Relaxed structures from a DFT study of As on N's site at the threading edge (a-type) dislocation in GaN (P63mc)

They can include metastable forms and reference structures, such as a clean host or a free molecule. Learned potentials proposed many of the starting structures, and made any amorphous part.

The defect in the perfect supercell (AsGa336N335, charge +2, net moment 0.6 μB), relaxed in r2SCAN:
672
Lattice="17.5099 -19.2996 0 20.6935 19.2996 0 0 0 10.3674" pbc="T T T"
Ga 22.382 -14.695 0
Ga 20.744 -11.894 -0.001
Ga 1.626 -1 0.003
Ga 36.585 -0.992 0.002
Ga 4.792 -0.931 -0.001
Ga 33.413 -0.927 -0.001
Ga 20.693 15.595 0
Ga 23.889 15.592 -0.001
Ga 17.526 -17.783 0.132
Ga 15.638 -14.565 0.112
Ga 19.392 -14.578 0.121
N 11.128 -11.941 1.95
N 14.305 -11.929 1.947
N 17.508 -11.943 1.946
N 20.71 -11.933 1.948
N 9.542 -9.187 1.948
N 12.723 -9.18 1.949
N 15.914 -9.186 1.95
N 22.293 -9.183 1.949
N 25.474 -9.187 1.948
N 7.955 -6.434 1.948
N 11.137 -6.429 1.948
N 14.324 -6.43 1.948
N 17.509 -6.431 1.948
N 20.694 -6.431 1.948
N 23.88 -6.43 1.948
N 27.062 -6.432 1.948
N 30.244 -6.435 1.948
N 6.368 -3.68 1.949
N 9.55 -3.676 1.948
N 12.734 -3.675 1.948
N 15.918 -3.675 1.947
N 19.101 -3.675 1.947
N 22.285 -3.675 1.947
N 25.469 -3.675 1.947
N 28.651 -3.677 1.948
N 31.834 -3.679 1.949
N 7.962 -0.921 1.949
N 11.145 -0.919 1.948
N 14.327 -0.919 1.947
N 17.51 -0.919 1.947
N 20.693 -0.919 1.947
N 23.875 -0.92 1.947
N 27.058 -0.92 1.947
N 30.24 -0.921 1.949
N 36.605 -0.939 1.95
N 3.194 1.832 1.948
N 9.557 1.838 1.949
N 12.738 1.838 1.948
N 15.919 1.837 1.947
N 19.101 1.837 1.947
N 22.283 1.837 1.947
N 25.464 1.837 1.947
N 28.645 1.837 1.948
N 35.01 1.835 1.947
N 11.152 4.596 1.948
N 14.33 4.595 1.947
N 17.51 4.594 1.947
N 20.691 4.593 1.947
N 23.871 4.594 1.947
N 27.049 4.595 1.948
N 30.225 4.598 1.949
N 33.397 4.602 1.949
N 19.1 7.35 1.947
N 22.281 7.35 1.947
N 9.558 7.355 1.948
N 12.738 7.352 1.947
N 15.919 7.351 1.947
N 25.462 7.351 1.947
N 28.642 7.354 1.948
N 11.146 10.11 1.948
N 14.327 10.107 1.947
N 17.509 10.106 1.948
N 20.691 10.105 1.948
N 23.873 10.106 1.948
N 27.055 10.108 1.948
N 15.916 12.861 1.948
N 19.1 12.86 1.949
N 22.283 12.86 1.949
N 25.467 12.86 1.948
N 17.512 -17.52 2.028
N 15.86 -14.676 2.026
N 19.157 -14.68 2.026
N 22.313 -14.7 1.95
N 23.888 -11.943 1.951
N 19.103 -9.187 1.95
N 1.599 -0.941 1.951
N 4.779 -0.926 1.952
N 33.423 -0.924 1.952
N 6.376 1.837 1.952
N 31.827 1.838 1.95
N 7.976 4.598 1.95
N 17.506 15.613 1.95
N 20.692 15.614 1.952
N 23.88 15.611 1.95
Ga 14.27 -15.636 2.61
Ga 17.505 -15.617 2.554
Ga 20.749 -15.642 2.613
Ga 12.715 -12.858 2.591
Ga 22.301 -12.859 2.593
Ga 15.901 -12.816 2.607
Ga 19.111 -12.817 2.607
Ga 11.132 -10.102 2.589
Ga 14.313 -10.089 2.592
Ga 17.508 -10.094 2.589
Ga 20.702 -10.09 2.592
Ga 23.885 -10.102 2.59
Ga 27.066 -10.107 2.588
Ga 28.653 -7.352 2.587
Ga 9.547 -7.349 2.587
Ga 12.729 -7.341 2.588
Ga 15.916 -7.343 2.588
Ga 19.102 -7.344 2.588
Ga 22.289 -7.342 2.588
Ga 25.471 -7.348 2.587
Ga 4.781 -4.606 2.59
Ga 7.961 -4.597 2.588
Ga 11.142 -4.591 2.587
Ga 14.326 -4.591 2.587
Ga 17.51 -4.591 2.587
Ga 20.693 -4.591 2.587
Ga 23.877 -4.591 2.587
Ga 27.059 -4.594 2.587
Ga 30.24 -4.598 2.587
Ga 3.198 -1.858 2.595
Ga 35.005 -1.856 2.594
Ga 6.376 -1.845 2.59
Ga 9.556 -1.839 2.588
Ga 12.737 -1.837 2.587
Ga 15.919 -1.836 2.587
Ga 19.101 -1.836 2.586
Ga 22.284 -1.837 2.586
Ga 25.466 -1.838 2.587
Ga 28.647 -1.84 2.587
Ga 31.826 -1.844 2.589
Ga 1.637 0.885 2.615
Ga 4.795 0.909 2.592
Ga 7.971 0.915 2.589
Ga 11.15 0.918 2.587
Ga 14.329 0.919 2.587
Ga 17.51 0.919 2.586
Ga 20.692 0.919 2.586
Ga 23.873 0.918 2.586
Ga 27.053 0.917 2.587
Ga 30.232 0.915 2.588
Ga 33.409 0.912 2.591
Ga 36.567 0.888 2.612
Ga 6.396 3.674 2.595
Ga 9.566 3.675 2.589
Ga 12.742 3.675 2.587
Ga 15.921 3.675 2.587
Ga 19.101 3.675 2.586
Ga 22.281 3.674 2.586
Ga 25.459 3.674 2.587
Ga 28.636 3.674 2.589
Ga 31.807 3.675 2.593
Ga 7.972 6.436 2.59
Ga 11.15 6.434 2.588
Ga 14.329 6.432 2.587
Ga 17.51 6.431 2.586
Ga 20.691 6.431 2.586
Ga 23.871 6.431 2.586
Ga 27.051 6.433 2.587
Ga 30.229 6.436 2.589
Ga 12.736 9.189 2.587
Ga 15.917 9.187 2.587
Ga 19.1 9.186 2.587
Ga 22.282 9.186 2.587
Ga 25.464 9.188 2.587
Ga 28.645 9.191 2.587
Ga 14.323 11.943 2.587
Ga 17.507 11.941 2.588
Ga 20.691 11.94 2.588
Ga 23.876 11.941 2.588
Ga 27.06 11.944 2.588
Ga 15.91 14.695 2.589
Ga 19.098 14.694 2.59
Ga 22.286 14.693 2.591
Ga 20.693 17.446 2.595
N 14.287 -15.637 4.542
N 17.508 -15.622 4.521
N 20.729 -15.638 4.545
N 12.725 -12.863 4.543
N 22.291 -12.864 4.544
N 15.91 -12.83 4.54
N 19.106 -12.833 4.541
N 11.137 -10.106 4.541
N 14.318 -10.097 4.543
N 17.509 -10.102 4.543
N 20.698 -10.1 4.543
N 23.881 -10.106 4.541
N 27.063 -10.109 4.54
N 9.549 -7.351 4.54
N 25.47 -7.351 4.54
N 28.652 -7.353 4.539
N 12.731 -7.345 4.54
N 15.917 -7.348 4.54
N 19.102 -7.348 4.541
N 22.287 -7.347 4.54
N 4.779 -4.601 4.541
N 7.96 -4.596 4.54
N 11.143 -4.593 4.54
N 14.326 -4.593 4.539
N 17.51 -4.593 4.539
N 20.693 -4.593 4.539
N 23.877 -4.593 4.539
N 27.059 -4.595 4.539
N 30.242 -4.597 4.54
N 3.19 -1.849 4.546
N 6.372 -1.842 4.542
N 9.554 -1.839 4.54
N 12.736 -1.838 4.539
N 15.919 -1.838 4.539
N 19.101 -1.838 4.539
N 22.284 -1.838 4.539
N 25.466 -1.838 4.539
N 28.649 -1.84 4.54
N 31.831 -1.842 4.541
N 35.012 -1.847 4.545
N 1.62 0.898 4.547
N 4.785 0.914 4.545
N 7.966 0.917 4.542
N 11.147 0.918 4.54
N 14.329 0.918 4.539
N 17.51 0.918 4.539
N 20.692 0.918 4.538
N 23.874 0.918 4.539
N 27.055 0.917 4.539
N 30.236 0.916 4.541
N 33.418 0.915 4.545
N 36.583 0.9 4.545
N 6.383 3.674 4.545
N 9.56 3.674 4.541
N 12.739 3.674 4.539
N 15.92 3.674 4.539
N 19.1 3.674 4.538
N 22.281 3.674 4.538
N 25.462 3.674 4.539
N 28.641 3.674 4.54
N 31.818 3.675 4.544
N 7.965 6.434 4.542
N 11.146 6.433 4.54
N 14.328 6.432 4.539
N 17.509 6.431 4.539
N 20.691 6.431 4.539
N 23.873 6.431 4.539
N 27.054 6.432 4.539
N 30.236 6.434 4.541
N 12.735 9.189 4.539
N 15.917 9.188 4.539
N 19.1 9.187 4.539
N 22.283 9.187 4.539
N 25.465 9.188 4.539
N 28.648 9.19 4.54
N 14.324 11.944 4.54
N 17.508 11.944 4.54
N 20.692 11.943 4.54
N 23.876 11.944 4.54
N 27.06 11.945 4.54
N 15.913 14.699 4.541
N 19.099 14.699 4.542
N 22.285 14.699 4.542
N 20.693 17.457 4.546
Ga 17.51 -17.501 5.102
Ga 15.874 -14.681 5.099
Ga 19.14 -14.684 5.1
Ga 22.312 -14.7 5.187
Ga 11.128 -11.942 5.18
Ga 14.306 -11.93 5.185
Ga 17.507 -11.932 5.192
Ga 20.709 -11.932 5.186
Ga 23.889 -11.942 5.18
Ga 9.543 -9.187 5.179
Ga 12.723 -9.18 5.18
Ga 15.914 -9.181 5.18
Ga 19.103 -9.182 5.18
Ga 22.293 -9.181 5.18
Ga 25.475 -9.187 5.179
Ga 7.957 -6.434 5.179
Ga 11.138 -6.429 5.179
Ga 14.324 -6.428 5.179
Ga 17.509 -6.428 5.179
Ga 20.695 -6.428 5.179
Ga 23.88 -6.429 5.179
Ga 27.062 -6.432 5.178
Ga 30.243 -6.436 5.179
Ga 6.37 -3.681 5.18
Ga 9.552 -3.676 5.179
Ga 12.735 -3.675 5.178
Ga 15.918 -3.674 5.178
Ga 19.101 -3.674 5.178
Ga 22.285 -3.674 5.178
Ga 25.468 -3.675 5.178
Ga 28.65 -3.678 5.179
Ga 31.831 -3.681 5.18
Ga 1.599 -0.942 5.188
Ga 4.784 -0.927 5.182
Ga 7.965 -0.922 5.18
Ga 11.146 -0.92 5.179
Ga 14.328 -0.919 5.178
Ga 17.51 -0.919 5.178
Ga 20.692 -0.919 5.178
Ga 23.875 -0.92 5.178
Ga 27.056 -0.921 5.178
Ga 30.237 -0.922 5.18
Ga 33.418 -0.926 5.181
Ga 36.604 -0.94 5.188
Ga 3.202 1.829 5.196
Ga 6.38 1.835 5.182
Ga 9.559 1.836 5.18
Ga 12.739 1.837 5.179
Ga 15.92 1.837 5.178
Ga 19.101 1.836 5.178
Ga 22.282 1.836 5.178
Ga 25.463 1.836 5.178
Ga 28.643 1.836 5.179
Ga 31.822 1.835 5.181
Ga 35.001 1.832 5.194
Ga 7.976 4.597 5.181
Ga 11.152 4.595 5.179
Ga 14.33 4.594 5.178
Ga 17.51 4.593 5.178
Ga 20.691 4.593 5.178
Ga 23.871 4.593 5.178
Ga 27.049 4.594 5.179
Ga 30.225 4.597 5.18
Ga 33.399 4.601 5.186
Ga 15.919 7.349 5.178
Ga 19.1 7.348 5.178
Ga 22.282 7.349 5.178
Ga 9.559 7.354 5.179
Ga 12.738 7.351 5.179
Ga 25.462 7.35 5.178
Ga 28.642 7.353 5.179
Ga 11.145 10.11 5.179
Ga 14.326 10.106 5.178
Ga 17.509 10.104 5.179
Ga 20.691 10.103 5.179
Ga 23.874 10.104 5.179
Ga 27.056 10.107 5.179
Ga 15.915 12.859 5.179
Ga 19.099 12.858 5.18
Ga 22.284 12.857 5.18
Ga 25.469 12.859 5.179
Ga 17.504 15.61 5.181
Ga 20.692 15.611 5.181
Ga 23.881 15.609 5.181
N 17.511 -17.514 7.046
N 15.863 -14.675 7.036
N 19.153 -14.679 7.04
N 22.305 -14.7 7.137
N 17.508 -11.952 7.148
N 11.128 -11.942 7.132
N 14.31 -11.936 7.136
N 20.705 -11.939 7.138
N 23.887 -11.943 7.133
N 9.543 -9.187 7.132
N 12.725 -9.182 7.131
N 15.917 -9.189 7.134
N 19.101 -9.189 7.134
N 22.291 -9.184 7.132
N 25.474 -9.187 7.132
N 7.955 -6.433 7.132
N 11.138 -6.429 7.131
N 14.325 -6.431 7.132
N 17.509 -6.432 7.132
N 20.694 -6.432 7.132
N 23.88 -6.43 7.131
N 27.062 -6.432 7.131
N 30.244 -6.434 7.131
N 6.367 -3.679 7.133
N 9.55 -3.676 7.132
N 12.734 -3.675 7.131
N 15.918 -3.675 7.131
N 19.101 -3.675 7.131
N 22.285 -3.676 7.131
N 25.469 -3.675 7.131
N 28.652 -3.677 7.131
N 31.834 -3.678 7.133
N 1.595 -0.934 7.14
N 4.778 -0.922 7.135
N 7.961 -0.92 7.133
N 11.145 -0.919 7.131
N 14.327 -0.919 7.131
N 17.51 -0.919 7.13
N 20.693 -0.919 7.13
N 23.875 -0.92 7.13
N 27.058 -0.92 7.131
N 30.241 -0.921 7.132
N 33.424 -0.92 7.135
N 36.609 -0.932 7.14
N 6.372 1.836 7.135
N 9.556 1.837 7.133
N 12.738 1.838 7.131
N 15.919 1.837 7.13
N 19.101 1.837 7.13
N 22.283 1.837 7.13
N 25.465 1.837 7.131
N 28.647 1.837 7.132
N 31.831 1.837 7.135
N 35.019 1.84 7.15
N 7.973 4.598 7.132
N 11.151 4.596 7.131
N 14.33 4.595 7.131
N 17.51 4.594 7.13
N 20.691 4.593 7.13
N 23.871 4.594 7.13
N 27.051 4.595 7.13
N 30.228 4.598 7.131
N 33.406 4.601 7.136
N 19.1 7.35 7.131
N 22.281 7.35 7.13
N 9.558 7.354 7.132
N 12.738 7.352 7.131
N 15.919 7.351 7.131
N 25.462 7.351 7.131
N 28.642 7.354 7.131
N 11.145 10.11 7.131
N 14.327 10.107 7.131
N 17.509 10.106 7.131
N 20.691 10.105 7.131
N 23.873 10.106 7.131
N 27.055 10.108 7.131
N 15.916 12.862 7.132
N 19.1 12.861 7.132
N 22.284 12.86 7.133
N 25.467 12.861 7.132
N 17.507 15.615 7.133
N 20.692 15.614 7.135
N 23.878 15.613 7.133
N 3.185 1.838 7.151
Ga 17.505 -15.614 7.41
Ga 14.308 -15.611 7.76
Ga 20.709 -15.615 7.76
Ga 12.715 -12.857 7.771
Ga 15.899 -12.862 7.757
Ga 19.113 -12.865 7.755
Ga 22.301 -12.859 7.772
Ga 11.133 -10.102 7.77
Ga 14.316 -10.093 7.768
Ga 17.508 -10.103 7.775
Ga 20.699 -10.095 7.767
Ga 23.884 -10.102 7.771
Ga 27.066 -10.107 7.77
Ga 28.653 -7.352 7.77
Ga 9.547 -7.349 7.77
Ga 12.729 -7.343 7.77
Ga 15.917 -7.346 7.771
Ga 19.101 -7.346 7.771
Ga 22.288 -7.344 7.77
Ga 25.471 -7.348 7.77
Ga 4.78 -4.604 7.771
Ga 7.961 -4.596 7.771
Ga 11.142 -4.592 7.77
Ga 14.326 -4.591 7.77
Ga 17.51 -4.591 7.77
Ga 20.693 -4.591 7.77
Ga 23.877 -4.591 7.77
Ga 27.059 -4.594 7.77
Ga 30.241 -4.597 7.771
Ga 3.195 -1.853 7.769
Ga 35.008 -1.85 7.768
Ga 6.374 -1.843 7.772
Ga 9.555 -1.839 7.771
Ga 12.737 -1.837 7.77
Ga 15.919 -1.837 7.77
Ga 19.101 -1.837 7.77
Ga 22.284 -1.837 7.77
Ga 25.466 -1.838 7.77
Ga 28.647 -1.84 7.77
Ga 31.828 -1.842 7.771
Ga 1.591 0.907 7.758
Ga 4.787 0.913 7.777
Ga 7.969 0.916 7.772
Ga 11.149 0.918 7.771
Ga 14.329 0.919 7.77
Ga 17.51 0.919 7.77
Ga 20.692 0.919 7.77
Ga 23.873 0.918 7.77
Ga 27.054 0.917 7.77
Ga 30.235 0.916 7.771
Ga 33.417 0.916 7.776
Ga 36.613 0.911 7.756
Ga 6.39 3.674 7.769
Ga 9.565 3.675 7.771
Ga 12.741 3.675 7.77
Ga 15.92 3.675 7.77
Ga 19.101 3.675 7.77
Ga 22.281 3.675 7.77
Ga 25.46 3.674 7.77
Ga 28.637 3.675 7.77
Ga 31.812 3.675 7.769
Ga 7.971 6.436 7.771
Ga 11.149 6.433 7.771
Ga 14.329 6.432 7.77
Ga 17.51 6.431 7.77
Ga 20.691 6.431 7.77
Ga 23.871 6.431 7.77
Ga 27.051 6.432 7.77
Ga 30.23 6.436 7.771
Ga 12.736 9.189 7.77
Ga 15.918 9.187 7.77
Ga 19.1 9.186 7.77
Ga 22.282 9.186 7.77
Ga 25.464 9.188 7.77
Ga 28.645 9.191 7.77
Ga 14.324 11.944 7.77
Ga 17.507 11.941 7.771
Ga 20.691 11.941 7.771
Ga 23.876 11.941 7.771
Ga 27.06 11.944 7.77
Ga 15.911 14.697 7.77
Ga 19.098 14.694 7.771
Ga 22.287 14.694 7.771
Ga 20.693 17.446 7.772
N 14.219 -15.616 9.724
As 17.504 -15.617 9.691
N 20.801 -15.623 9.724
N 12.707 -12.854 9.727
N 22.307 -12.858 9.728
N 15.865 -12.803 9.724
N 19.139 -12.823 9.724
N 11.132 -10.1 9.724
N 14.309 -10.072 9.72
N 17.509 -10.107 9.728
N 20.703 -10.081 9.721
N 23.884 -10.102 9.724
N 27.065 -10.107 9.723
N 28.652 -7.352 9.723
N 9.548 -7.349 9.723
N 12.729 -7.338 9.722
N 15.918 -7.347 9.724
N 19.101 -7.348 9.724
N 22.288 -7.342 9.723
N 25.47 -7.349 9.723
N 4.784 -4.608 9.723
N 7.962 -4.597 9.723
N 11.143 -4.591 9.723
N 14.327 -4.592 9.723
N 17.51 -4.592 9.723
N 20.693 -4.593 9.723
N 23.877 -4.591 9.722
N 27.059 -4.595 9.723
N 30.241 -4.598 9.723
N 3.212 -1.871 9.722
N 34.997 -1.862 9.722
N 6.377 -1.844 9.725
N 9.556 -1.839 9.723
N 12.738 -1.838 9.723
N 15.919 -1.837 9.723
N 19.101 -1.837 9.722
N 22.283 -1.838 9.722
N 25.466 -1.838 9.722
N 28.647 -1.841 9.723
N 31.828 -1.843 9.725
N 1.633 0.845 9.726
N 4.791 0.91 9.729
N 7.971 0.913 9.725
N 11.15 0.917 9.723
N 14.33 0.918 9.723
N 17.51 0.918 9.722
N 20.692 0.918 9.722
N 23.873 0.917 9.722
N 27.053 0.916 9.723
N 30.233 0.914 9.724
N 33.417 0.914 9.729
N 36.585 0.865 9.725
N 6.42 3.668 9.721
N 9.573 3.673 9.723
N 12.744 3.674 9.723
N 15.921 3.674 9.722
N 19.1 3.674 9.722
N 22.28 3.674 9.722
N 25.458 3.673 9.722
N 28.629 3.672 9.722
N 31.782 3.669 9.72
N 7.972 6.435 9.725
N 11.149 6.433 9.723
N 14.329 6.431 9.723
N 17.509 6.431 9.722
N 20.691 6.43 9.722
N 23.871 6.431 9.722
N 27.051 6.432 9.723
N 30.228 6.435 9.724
N 12.735 9.189 9.723
N 15.917 9.187 9.723
N 19.1 9.187 9.723
N 22.282 9.187 9.723
N 25.465 9.188 9.723
N 28.646 9.191 9.723
N 14.323 11.943 9.723
N 17.507 11.942 9.723
N 20.691 11.941 9.724
N 23.877 11.942 9.724
N 27.061 11.943 9.723
N 15.909 14.694 9.723
N 19.097 14.695 9.725
N 22.288 14.694 9.726
N 20.694 17.443 9.73
Ga 11.113 -11.933 10.365
Ga 14.269 -11.887 10.365
Ga 17.503 -11.941 10.364
Ga 23.903 -11.934 10.366
Ga 9.539 -9.184 10.363
Ga 12.714 -9.166 10.365
Ga 15.914 -9.178 10.364
Ga 19.101 -9.179 10.365
Ga 22.302 -9.17 10.365
Ga 25.478 -9.183 10.363
Ga 7.956 -6.434 10.363
Ga 11.136 -6.425 10.363
Ga 14.324 -6.427 10.362
Ga 17.509 -6.426 10.363
Ga 20.694 -6.427 10.363
Ga 23.882 -6.426 10.363
Ga 27.062 -6.431 10.362
Ga 30.243 -6.436 10.362
Ga 6.373 -3.683 10.364
Ga 9.552 -3.676 10.363
Ga 12.736 -3.674 10.362
Ga 15.919 -3.673 10.362
Ga 19.101 -3.673 10.362
Ga 22.285 -3.674 10.362
Ga 25.468 -3.675 10.362
Ga 28.649 -3.678 10.362
Ga 31.829 -3.682 10.363
Ga 7.969 -0.924 10.364
Ga 11.148 -0.92 10.362
Ga 14.329 -0.919 10.362
Ga 17.511 -0.919 10.362
Ga 20.692 -0.919 10.361
Ga 23.874 -0.92 10.362
Ga 27.055 -0.921 10.362
Ga 30.235 -0.924 10.363
Ga 3.21 1.828 10.366
Ga 6.388 1.831 10.366
Ga 9.563 1.835 10.363
Ga 12.741 1.837 10.362
Ga 15.92 1.837 10.362
Ga 19.101 1.836 10.361
Ga 22.282 1.836 10.361
Ga 25.462 1.836 10.362
Ga 28.64 1.835 10.362
Ga 31.816 1.833 10.365
Ga 34.998 1.839 10.366
Ga 7.998 4.598 10.366
Ga 11.159 4.595 10.363
Ga 14.333 4.594 10.362
Ga 17.511 4.593 10.362
Ga 20.69 4.592 10.362
Ga 23.868 4.593 10.362
Ga 27.042 4.594 10.363
Ga 30.204 4.598 10.365
Ga 33.332 4.608 10.365
Ga 15.919 7.349 10.362
Ga 19.1 7.348 10.362
Ga 22.281 7.348 10.362
Ga 9.564 7.356 10.363
Ga 12.74 7.352 10.362
Ga 25.46 7.35 10.362
Ga 28.636 7.355 10.363
Ga 11.147 10.11 10.362
Ga 14.326 10.105 10.362
Ga 17.508 10.103 10.362
Ga 20.691 10.102 10.363
Ga 23.873 10.103 10.363
Ga 27.055 10.106 10.363
Ga 15.913 12.855 10.363
Ga 19.099 12.853 10.364
Ga 22.285 12.853 10.364
Ga 25.471 12.854 10.364
Ga 17.498 15.597 10.366
